Relaxed structures: I-42d AgGaS2(101) on Fd-3m Si(111)

3 cells of AgGaS2(101) on 8 of Si(111), with [11-1] along [1-21]; the film is strained by +3.7% and −2.9% in the plane and +0.0% along its normal. The learned potential PET-MAD placed the film on the substrate, for up to three pairs of terminations. DFT then relaxed up to 6 Å on each side of the interface, with the rest of the substrate held and the rest of the film rigid, and the same atoms of each slab alone.

The interface (30 Ag, 30 Ga, 8 H, 60 S and 128 Si atoms), relaxed in r2SCAN+rVV10:
256
Lattice="0 6.6516 0 -15.3612 0 0 0 0 64" pbc="T T F"
H -15.35 0.006 7.068
H -11.509 0.006 7.068
H -7.669 0.006 7.068
H -3.829 0.006 7.068
H -13.43 3.332 7.068
H -9.589 3.332 7.068
H -5.749 3.332 7.068
H -1.909 3.332 7.068
Si -15.352 0.004 8.562
Si -11.512 0.004 8.562
Si -7.672 0.004 8.562
Si -3.832 0.004 8.562
Si -13.432 3.33 8.562
Si -9.592 3.33 8.562
Si -5.752 3.33 8.562
Si -1.911 3.33 8.562
Si -13.433 1.111 9.318
Si -9.593 1.111 9.318
Si -5.753 1.111 9.318
Si -1.913 1.111 9.318
Si -15.354 4.437 9.318
Si -11.513 4.437 9.318
Si -7.673 4.437 9.318
Si -3.833 4.437 9.318
Si -13.432 1.112 11.667
Si -9.591 1.112 11.667
Si -5.751 1.112 11.667
Si -1.911 1.112 11.667
Si -15.352 4.438 11.667
Si -11.512 4.438 11.667
Si -7.671 4.438 11.667
Si -3.831 4.438 11.667
Si -15.352 2.22 12.446
Si -11.511 2.22 12.446
Si -7.671 2.22 12.446
Si -3.831 2.22 12.446
Si -13.431 5.546 12.446
Si -9.591 5.546 12.446
Si -5.751 5.546 12.446
Si -1.911 5.546 12.446
Si -11.521 2.217 14.793
Si -7.681 2.217 14.793
Si -3.84 2.217 14.793
Si 0 2.217 14.793
Si -13.441 5.543 14.793
Si -9.601 5.543 14.793
Si -5.76 5.543 14.793
Si -1.92 5.543 14.793
Si -11.521 0 15.577
Si -7.681 0 15.577
Si -3.84 0 15.577
Si 0 0 15.577
Si -13.441 3.326 15.577
Si -9.601 3.326 15.577
Si -5.76 3.326 15.577
Si -1.92 3.326 15.577
Si -11.521 0 17.929
Si -7.681 0 17.929
Si -3.84 0 17.929
Si 0 0 17.929
Si -13.441 3.326 17.929
Si -9.601 3.326 17.929
Si -5.76 3.326 17.929
Si -1.92 3.326 17.929
Si -13.441 1.109 18.713
Si -9.601 1.109 18.713
Si -5.76 1.109 18.713
Si -1.92 1.109 18.713
Si -11.521 4.434 18.713
Si -7.681 4.434 18.713
Si -3.84 4.434 18.713
Si 0 4.434 18.713
Si -13.441 1.109 21.064
Si -9.601 1.109 21.064
Si -5.76 1.109 21.064
Si -1.92 1.109 21.064
Si -11.521 4.434 21.064
Si -7.681 4.434 21.064
Si -3.84 4.434 21.064
Si 0 4.434 21.064
Si -11.521 2.217 21.848
Si -7.681 2.217 21.848
Si -3.84 2.217 21.848
Si 0 2.217 21.848
Si -13.441 5.543 21.848
Si -9.601 5.543 21.848
Si -5.76 5.543 21.848
Si -1.92 5.543 21.848
Si -11.521 2.217 24.2
Si -7.681 2.217 24.2
Si -3.84 2.217 24.2
Si 0 2.217 24.2
Si -13.441 5.543 24.2
Si -9.601 5.543 24.2
Si -5.76 5.543 24.2
Si -1.92 5.543 24.2
Si -11.521 0 24.984
Si -7.681 0 24.984
Si -3.84 0 24.984
Si 0 0 24.984
Si -13.441 3.326 24.984
Si -9.601 3.326 24.984
Si -5.76 3.326 24.984
Si -1.92 3.326 24.984
Si -7.702 0.022 27.343
Si -9.628 3.341 27.346
Si -5.77 3.339 27.326
Si -1.917 3.299 27.329
Si -3.848 6.65 27.342
Si -0.011 6.638 27.324
Si -13.44 3.333 27.357
Si -11.503 6.627 27.355
Si -13.438 1.091 28.055
Si -5.774 1.122 28.099
Si -1.923 1.085 28.131
Si -3.837 4.421 28.076
Si -0.026 4.427 28.121
Si -7.69 4.451 28.084
Si -9.61 1.142 28.158
Si -11.525 4.424 28.233
Si -13.469 1.053 30.38
Si -3.834 4.394 30.423
Si -7.718 4.556 30.43
Si -1.942 1.113 30.497
Si -9.596 1.181 30.538
Si -5.741 1.198 30.481
Si -15.351 4.436 30.481
Si -11.536 4.516 30.645
Si -5.739 5.581 31.035
Si -15.352 2.207 31.12
Si -7.653 2.37 31.242
Si -1.944 5.524 31.242
Si -11.597 2.206 31.264
Si -3.818 2.22 31.344
Si -13.514 5.557 31.373
Si -9.546 5.654 31.389
Ag -4.696 0.288 32.986
S -12.049 1.338 33.263
Ag -14.537 1.597 33.392
Ag -9.758 4.178 33.361
S -2.588 5.29 33.37
S -7.848 2.538 33.46
Ag -8.933 0.114 33.62
Ag -3.529 2.751 33.709
Ag -13.94 5.25 33.718
S -6.356 6.133 34.723
S -1.19 1.807 34.83
S -11.586 4.315 35.004
Ga -6.79 3.905 35.119
Ga -1.66 6.251 35.234
Ga -11.693 2.092 35.386
S -4.93 2.759 35.848
S -15.147 5.072 35.884
S -9.881 0.798 35.992
Ga -5.255 0.547 36.447
Ga -0.061 2.872 36.513
Ga -10.275 5.284 36.566
S -13.413 1.816 36.897
S -8.291 4.137 36.864
S -3.22 6.225 36.916
Ag -3.598 3.86 37.733
Ag -13.788 6.137 37.781
Ag -8.571 1.883 37.907
S -6.491 0.575 38.388
S -1.371 2.792 38.388
S -11.611 5.01 38.388
Ag -1.982 0.413 39.036
Ag -12.223 2.63 39.036
Ag -7.102 4.847 39.036
S -10.152 1.407 39.824
S -5.032 3.624 39.824
S -15.273 5.842 39.824
Ga -5.561 1.451 40.279
Ga -0.441 3.668 40.279
Ga -10.681 5.885 40.279
S -3.704 0.242 40.895
S -13.944 2.459 40.895
S -8.824 4.676 40.895
Ga -14.219 0.276 41.528
Ga -9.099 2.493 41.528
Ga -3.978 4.71 41.528
S -7.107 1.438 41.956
S -1.987 3.655 41.956
S -12.227 5.872 41.956
Ag -2.354 1.287 42.791
Ag -12.595 3.505 42.791
Ag -7.475 5.722 42.791
S -0.161 0.174 43.401
S -10.402 2.391 43.401
S -5.282 4.609 43.401
Ag -11.013 0.012 44.049
Ag -5.893 2.229 44.049
Ag -0.773 4.447 44.049
S -3.822 1.006 44.837
S -14.063 3.223 44.837
S -8.943 5.441 44.837
Ga -14.592 1.05 45.292
Ga -9.472 3.267 45.292
Ga -4.352 5.484 45.292
S -7.615 2.058 45.908
S -2.494 4.275 45.908
S -12.735 6.492 45.908
Ga -2.769 2.092 46.541
Ga -13.01 4.309 46.541
Ga -7.889 6.526 46.541
S -0.777 1.037 46.969
S -11.018 3.254 46.969
S -5.898 5.471 46.969
Ag -11.386 0.887 47.804
Ag -6.266 3.104 47.804
Ag -1.145 5.321 47.804
S -4.072 1.991 48.414
S -14.313 4.208 48.414
S -9.193 6.425 48.414
Ag -14.925 1.828 49.062
Ag -9.804 4.046 49.062
Ag -4.684 6.263 49.062
S -12.854 0.605 49.85
S -7.734 2.823 49.85
S -2.613 5.04 49.85
Ga -8.263 0.649 50.305
Ga -3.142 2.866 50.305
Ga -13.383 5.083 50.305
S -1.285 1.657 50.921
S -11.526 3.874 50.921
S -6.405 6.091 50.921
Ga -11.801 1.691 51.554
Ga -6.68 3.908 51.554
Ga -1.56 6.125 51.554
S -9.809 0.636 51.982
S -4.688 2.853 51.982
S -14.929 5.07 51.982
Ag -5.01 0.477 52.815
Ag -15.251 2.694 52.815
Ag -10.131 4.911 52.815
S -13.079 1.591 53.438
S -7.959 3.809 53.438
S -2.838 6.026 53.438
Ag -8.836 1.5 54.168
Ag -3.716 3.717 54.168
Ag -13.957 5.935 54.168
S -6.665 0.29 54.746
S -1.545 2.507 54.746
S -11.786 4.724 54.746
Ga -1.964 0.29 55.369
Ga -12.205 2.507 55.369
Ga -7.085 4.724 55.369
Ga -5.149 1.446 55.903
Ga -0.028 3.663 55.903
Ga -10.269 5.88 55.903
S -10.357 1.435 56.183
S -5.237 3.653 56.183
S -0.117 5.87 56.183
S -3.572 0.339 56.938
S -13.813 2.556 56.938
S -8.693 4.773 56.938

The strained slab of I-42d AgGaS2(101) alone (30 Ag, 30 Ga and 60 S atoms), relaxed in r2SCAN+rVV10:
120
Lattice="0 6.6516 0 -15.3612 0 0 0 0 38.4" pbc="T T F"
S -12.398 0.947 7.306
S -7.277 3.164 7.306
S -2.157 5.381 7.306
Ag -14.643 1.508 7.709
Ag -9.523 3.725 7.709
Ag -4.402 5.942 7.709
Ag -8.273 1.244 8.533
Ag -3.152 3.462 8.533
Ag -13.393 5.679 8.533
S -1.231 1.814 9.004
S -11.472 4.032 9.004
S -6.351 6.249 9.004
Ga -11.938 1.772 9.331
Ga -6.818 3.989 9.331
Ga -1.697 6.206 9.331
S -10.061 0.629 10.1
S -4.941 2.846 10.1
S -15.182 5.063 10.1
Ga -5.191 0.645 10.688
Ga -0.07 2.862 10.688
Ga -10.311 5.08 10.688
S -13.428 1.845 11.098
S -8.308 4.062 11.098
S -3.187 6.279 11.098
Ag -8.674 1.714 11.955
Ag -3.554 3.932 11.955
Ag -13.794 6.149 11.955
S -6.5 0.571 12.56
S -1.379 2.788 12.56
S -11.62 5.005 12.56
Ag -1.991 0.409 13.208
Ag -12.231 2.626 13.208
Ag -7.111 4.843 13.208
S -10.161 1.403 13.996
S -5.04 3.62 13.996
S -15.281 5.837 13.996
Ga -5.57 1.446 14.45
Ga -0.449 3.664 14.45
Ga -10.69 5.881 14.45
S -3.712 0.237 15.067
S -13.953 2.454 15.067
S -8.833 4.672 15.067
Ga -14.228 0.271 15.7
Ga -9.107 2.488 15.7
Ga -3.987 4.705 15.7
S -7.116 1.433 16.128
S -1.995 3.651 16.128
S -12.236 5.868 16.128
Ag -2.363 1.283 16.962
Ag -12.604 3.5 16.962
Ag -7.484 5.717 16.962
S -0.17 0.17 17.573
S -10.411 2.387 17.573
S -5.29 4.604 17.573
Ag -11.022 0.008 18.221
Ag -5.902 2.225 18.221
Ag -0.781 4.442 18.221
S -3.831 1.002 19.009
S -14.072 3.219 19.009
S -8.951 5.436 19.009
Ga -14.601 1.045 19.463
Ga -9.481 3.263 19.463
Ga -4.36 5.48 19.463
S -7.623 2.053 20.08
S -2.503 4.271 20.08
S -12.744 6.488 20.08
Ga -2.778 2.087 20.713
Ga -13.019 4.305 20.713
Ga -7.898 6.522 20.713
S -0.786 1.032 21.141
S -11.027 3.25 21.141
S -5.906 5.467 21.141
Ag -11.395 0.882 21.975
Ag -6.274 3.099 21.975
Ag -1.154 5.316 21.975
S -4.081 1.986 22.586
S -14.322 4.203 22.586
S -9.201 6.42 22.586
Ag -14.933 1.824 23.234
Ag -9.813 4.041 23.234
Ag -4.692 6.258 23.234
S -12.863 0.601 24.022
S -7.742 2.818 24.022
S -2.622 5.035 24.022
Ga -8.271 0.644 24.477
Ga -3.151 2.862 24.477
Ga -13.392 5.079 24.477
S -1.294 1.653 25.093
S -11.534 3.87 25.093
S -6.414 6.087 25.093
Ga -11.809 1.686 25.726
Ga -6.689 3.904 25.726
Ga -1.569 6.121 25.726
S -9.817 0.631 26.154
S -4.697 2.849 26.154
S -14.938 5.066 26.154
Ag -5.019 0.472 26.986
Ag -15.26 2.689 26.986
Ag -10.139 4.907 26.986
S -13.088 1.587 27.609
S -7.967 3.804 27.609
S -2.847 6.021 27.609
Ag -8.845 1.496 28.34
Ag -3.725 3.713 28.34
Ag -13.966 5.93 28.34
S -6.674 0.286 28.917
S -1.554 2.503 28.917
S -11.794 4.72 28.917
Ga -1.973 0.285 29.541
Ga -12.214 2.502 29.541
Ga -7.093 4.72 29.541
Ga -5.157 1.441 30.075
Ga -0.037 3.659 30.075
Ga -10.278 5.876 30.075
S -10.366 1.431 30.355
S -5.246 3.648 30.355
S -0.125 5.865 30.355
S -3.581 0.334 31.11
S -13.822 2.552 31.11
S -8.701 4.769 31.11

The interface (30 Ag, 30 Ga, 8 H, 60 S and 128 Si atoms), relaxed in r2SCAN+rVV10:
256
Lattice="0 6.6516 0 -15.3612 0 0 0 0 64" pbc="T T F"
H -15.35 0.006 7.122
H -11.509 0.006 7.122
H -7.669 0.006 7.122
H -3.829 0.006 7.122
H -13.43 3.332 7.122
H -9.589 3.332 7.122
H -5.749 3.332 7.122
H -1.909 3.332 7.122
Si -15.352 0.004 8.616
Si -11.512 0.004 8.616
Si -7.672 0.004 8.616
Si -3.832 0.004 8.616
Si -13.432 3.33 8.616
Si -9.592 3.33 8.616
Si -5.752 3.33 8.616
Si -1.911 3.33 8.616
Si -13.433 1.111 9.372
Si -9.593 1.111 9.372
Si -5.753 1.111 9.372
Si -1.913 1.111 9.372
Si -15.354 4.437 9.372
Si -11.513 4.437 9.372
Si -7.673 4.437 9.372
Si -3.833 4.437 9.372
Si -13.432 1.112 11.721
Si -9.591 1.112 11.721
Si -5.751 1.112 11.721
Si -1.911 1.112 11.721
Si -15.352 4.438 11.721
Si -11.512 4.438 11.721
Si -7.671 4.438 11.721
Si -3.831 4.438 11.721
Si -15.352 2.22 12.501
Si -11.511 2.22 12.501
Si -7.671 2.22 12.501
Si -3.831 2.22 12.501
Si -13.431 5.546 12.501
Si -9.591 5.546 12.501
Si -5.751 5.546 12.501
Si -1.911 5.546 12.501
Si -11.521 2.217 14.847
Si -7.681 2.217 14.847
Si -3.84 2.217 14.847
Si 0 2.217 14.847
Si -13.441 5.543 14.847
Si -9.601 5.543 14.847
Si -5.76 5.543 14.847
Si -1.92 5.543 14.847
Si -11.521 0 15.631
Si -7.681 0 15.631
Si -3.84 0 15.631
Si 0 0 15.631
Si -13.441 3.326 15.631
Si -9.601 3.326 15.631
Si -5.76 3.326 15.631
Si -1.92 3.326 15.631
Si -11.521 0 17.983
Si -7.681 0 17.983
Si -3.84 0 17.983
Si 0 0 17.983
Si -13.441 3.326 17.983
Si -9.601 3.326 17.983
Si -5.76 3.326 17.983
Si -1.92 3.326 17.983
Si -13.441 1.109 18.767
Si -9.601 1.109 18.767
Si -5.76 1.109 18.767
Si -1.92 1.109 18.767
Si -11.521 4.434 18.767
Si -7.681 4.434 18.767
Si -3.84 4.434 18.767
Si 0 4.434 18.767
Si -13.441 1.109 21.119
Si -9.601 1.109 21.119
Si -5.76 1.109 21.119
Si -1.92 1.109 21.119
Si -11.521 4.434 21.119
Si -7.681 4.434 21.119
Si -3.84 4.434 21.119
Si 0 4.434 21.119
Si -11.521 2.217 21.902
Si -7.681 2.217 21.902
Si -3.84 2.217 21.902
Si 0 2.217 21.902
Si -13.441 5.543 21.902
Si -9.601 5.543 21.902
Si -5.76 5.543 21.902
Si -1.92 5.543 21.902
Si -11.521 2.217 24.254
Si -7.681 2.217 24.254
Si -3.84 2.217 24.254
Si 0 2.217 24.254
Si -13.441 5.543 24.254
Si -9.601 5.543 24.254
Si -5.76 5.543 24.254
Si -1.92 5.543 24.254
Si -11.521 0 25.038
Si -7.681 0 25.038
Si -3.84 0 25.038
Si 0 0 25.038
Si -13.441 3.326 25.038
Si -9.601 3.326 25.038
Si -5.76 3.326 25.038
Si -1.92 3.326 25.038
Si -11.497 0.004 27.363
Si -13.448 3.346 27.395
Si -9.591 3.282 27.401
Si -5.732 3.279 27.397
Si -1.907 3.327 27.403
Si -15.336 6.638 27.377
Si -7.692 6.644 27.418
Si -3.831 6.606 27.38
Si -13.407 1.119 28.109
Si -1.909 1.087 28.095
Si -11.489 4.446 28.12
Si -7.653 4.402 28.117
Si -5.734 1.048 28.195
Si -3.845 4.405 28.224
Si -0.006 4.443 28.249
Si -9.623 1.077 28.281
Si -1.808 1.139 30.398
Si -13.491 1.166 30.419
Si -7.655 4.363 30.448
Si -11.492 4.48 30.453
Si -5.664 1.016 30.571
Si -15.336 4.357 30.626
Si -3.804 4.38 30.619
Si -9.643 1.055 30.708
Si -7.614 2.116 31.205
Si -13.423 5.626 31.183
Si -3.722 2.136 31.317
Si -11.644 2.32 31.301
Si -1.898 5.602 31.261
Si -15.326 2.142 31.41
Si -9.527 5.397 31.405
Si -5.781 5.444 31.377
S -12.455 3.122 33.251
S -7.716 2.143 33.376
S -2.445 5.977 33.383
Ga -12.999 5.609 33.504
Ga -2.99 1.703 33.558
Ga -8.756 4.372 33.56
S -6.283 5.327 33.645
S -11.058 0.11 34.114
S -1.003 2.658 34.171
Ga -6.366 0.75 34.712
Ga -1.184 4.755 34.919
Ga -11.357 2.195 34.977
S -14.486 5.683 35.257
S -4.416 1.687 35.352
S -9.613 3.594 35.546
Ag -4.916 4.196 35.626
Ag -15.078 1.4 35.906
Ag -9.875 6.056 36.189
S -7.626 0.371 36.609
S -12.852 2.44 36.678
S -2.594 4.886 36.71
Ag -3.184 0.602 37.322
Ag -8.158 2.713 37.449
Ag -13.373 4.816 37.379
S -6.112 4.013 38.024
S -1.073 1.76 38.083
S -11.392 6.16 38.155
Ga -11.892 1.692 38.564
Ga -1.651 3.909 38.564
Ga -6.771 6.126 38.564
S -4.914 0.684 39.181
S -10.034 2.901 39.181
S -15.155 5.118 39.181
Ga -0.069 0.65 39.813
Ga -5.189 2.867 39.813
Ga -10.309 5.084 39.813
S -13.438 1.705 40.241
S -3.197 3.922 40.241
S -8.318 6.139 40.241
Ag -8.685 1.855 41.076
Ag -13.806 4.072 41.076
Ag -3.565 6.289 41.076
S -1.372 0.751 41.686
S -6.492 2.968 41.686
S -11.613 5.185 41.686
Ag -12.224 0.913 42.334
Ag -1.983 3.13 42.334
Ag -7.104 5.348 42.334
S -10.153 2.136 43.123
S -15.274 4.353 43.123
S -5.033 6.571 43.123
Ga -5.562 2.093 43.577
Ga -10.683 4.31 43.577
Ga -0.442 6.527 43.577
S -13.946 1.085 44.194
S -3.705 3.302 44.194
S -8.825 5.519 44.194
Ga -9.1 1.051 44.826
Ga -14.221 3.268 44.826
Ga -3.98 5.485 44.826
S -7.108 2.106 45.254
S -12.229 4.323 45.254
S -1.988 6.54 45.254
Ag -12.597 0.039 46.089
Ag -2.356 2.256 46.089
Ag -7.476 4.473 46.089
S -10.403 1.152 46.699
S -0.163 3.369 46.699
S -5.283 5.586 46.699
Ag -5.894 1.314 47.347
Ag -11.015 3.531 47.347
Ag -0.774 5.748 47.347
S -14.065 0.32 48.136
S -3.824 2.537 48.136
S -8.944 4.754 48.136
Ga -9.473 0.276 48.59
Ga -14.594 2.494 48.59
Ga -4.353 4.711 48.59
S -7.616 1.486 49.207
S -12.736 3.703 49.207
S -2.496 5.92 49.207
Ga -2.771 1.452 49.839
Ga -7.891 3.669 49.839
Ga -13.011 5.886 49.839
S -11.019 0.289 50.267
S -0.778 2.507 50.267
S -5.899 4.724 50.267
Ag -6.267 0.44 51.102
Ag -11.387 2.657 51.102
Ag -1.147 4.874 51.102
S -4.074 1.553 51.712
S -9.194 3.77 51.712
S -14.315 5.987 51.712
Ag -14.967 1.712 52.373
Ag -4.726 3.929 52.373
Ag -9.847 6.146 52.373
S -7.756 0.668 53.151
S -12.877 2.885 53.151
S -2.636 5.102 53.151
Ga -3.176 0.619 53.586
Ga -8.297 2.836 53.586
Ga -13.417 5.054 53.586
S -1.329 1.84 54.22
S -6.45 4.057 54.22
S -11.57 6.274 54.22
Ga -11.921 1.791 54.949
Ga -1.681 4.008 54.949
Ga -6.801 6.226 54.949
S -4.804 0.773 55.218
S -9.924 2.99 55.218
S -15.044 5.207 55.218
Ag -14.913 1.056 55.776
Ag -4.672 3.274 55.776
Ag -9.792 5.491 55.776
Ag -8.783 1.414 56.537
Ag -13.903 3.631 56.537
Ag -3.662 5.848 56.537
S -12.819 1.608 56.995
S -2.578 3.825 56.995
S -7.698 6.043 56.995

The strained slab of I-42d AgGaS2(101) alone (30 Ag, 30 Ga and 60 S atoms), relaxed in r2SCAN+rVV10:
120
Lattice="0 6.6516 0 -15.3612 0 0 0 0 38.4" pbc="T T F"
S -7.353 1.321 7.276
S -12.473 3.538 7.276
S -2.231 5.755 7.276
S -11.034 0.254 8.085
S -0.793 2.472 8.085
S -5.915 4.689 8.086
Ga -2.461 1.01 8.316
Ga -7.582 3.227 8.315
Ga -12.702 5.444 8.315
Ga -6.286 0.145 8.862
Ga -11.407 2.363 8.862
Ga -1.166 4.58 8.862
S -4.343 1.334 9.457
S -9.464 3.551 9.457
S -14.584 5.768 9.458
Ag -14.949 1.562 10.124
Ag -4.707 3.78 10.125
Ag -9.827 5.997 10.124
S -7.552 0.226 10.795
S -12.673 2.442 10.795
S -2.432 4.66 10.795
Ag -3.068 0.37 11.448
Ag -8.189 2.588 11.447
Ag -13.309 4.804 11.449
S -1.004 1.602 12.232
S -6.125 3.819 12.233
S -11.245 6.036 12.232
Ga -11.79 1.546 12.693
Ga -1.55 3.764 12.693
Ga -6.67 5.981 12.693
S -4.812 0.538 13.31
S -9.933 2.755 13.31
S -15.053 4.973 13.31
Ga -15.328 0.504 13.942
Ga -5.087 2.722 13.942
Ga -10.208 4.939 13.942
S -13.336 1.559 14.37
S -3.095 3.777 14.37
S -8.216 5.994 14.37
Ag -8.584 1.71 15.205
Ag -13.704 3.927 15.205
Ag -3.463 6.144 15.205
S -1.27 0.606 15.816
S -6.391 2.823 15.816
S -11.511 5.04 15.816
Ag -12.122 0.768 16.463
Ag -1.882 2.985 16.463
Ag -7.002 5.202 16.463
S -10.052 1.991 17.252
S -15.172 4.208 17.252
S -4.931 6.425 17.252
Ga -5.461 1.947 17.706
Ga -10.581 4.164 17.706
Ga -0.34 6.382 17.706
S -13.844 0.939 18.323
S -3.603 3.156 18.323
S -8.724 5.374 18.323
Ga -8.999 0.905 18.956
Ga -14.119 3.122 18.956
Ga -3.878 5.34 18.956
S -7.007 1.96 19.383
S -12.127 4.178 19.383
S -1.886 6.395 19.383
Ag -2.254 2.111 20.218
Ag -7.375 4.328 20.218
Ag -12.495 6.545 20.218
S -10.302 1.006 20.829
S -0.061 3.224 20.829
S -5.181 5.441 20.829
Ag -5.793 1.169 21.476
Ag -10.913 3.386 21.476
Ag -0.672 5.603 21.476
S -13.963 0.175 22.265
S -3.722 2.392 22.265
S -8.843 4.609 22.265
Ga -9.372 0.131 22.719
Ga -14.492 2.348 22.719
Ga -4.251 4.565 22.719
S -7.514 1.34 23.336
S -12.635 3.557 23.336
S -2.394 5.774 23.336
Ga -2.669 1.306 23.968
Ga -7.789 3.523 23.968
Ga -12.91 5.741 23.968
S -10.918 0.144 24.396
S -0.677 2.361 24.396
S -5.797 4.578 24.396
Ag -6.165 0.294 25.231
Ag -11.286 2.511 25.231
Ag -1.045 4.729 25.231
S -3.972 1.407 25.842
S -9.093 3.625 25.842
S -14.213 5.842 25.842
Ag -14.866 1.566 26.503
Ag -4.625 3.784 26.503
Ag -9.745 6.001 26.503
S -7.655 0.523 27.28
S -12.775 2.74 27.28
S -2.534 4.957 27.28
Ga -3.075 0.474 27.715
Ga -8.195 2.691 27.715
Ga -13.316 4.908 27.715
S -1.228 1.695 28.349
S -6.348 3.912 28.349
S -11.469 6.129 28.349
Ga -11.82 1.646 29.078
Ga -1.579 3.863 29.078
Ga -6.699 6.08 29.078
S -4.702 0.628 29.347
S -9.822 2.845 29.347
S -14.943 5.062 29.347
Ag -14.811 0.911 29.905
Ag -4.57 3.128 29.905
Ag -9.691 5.345 29.905
Ag -8.681 1.269 30.666
Ag -13.802 3.486 30.666
Ag -3.561 5.703 30.666
S -12.717 1.463 31.124
S -2.477 3.68 31.124
S -7.597 5.897 31.124
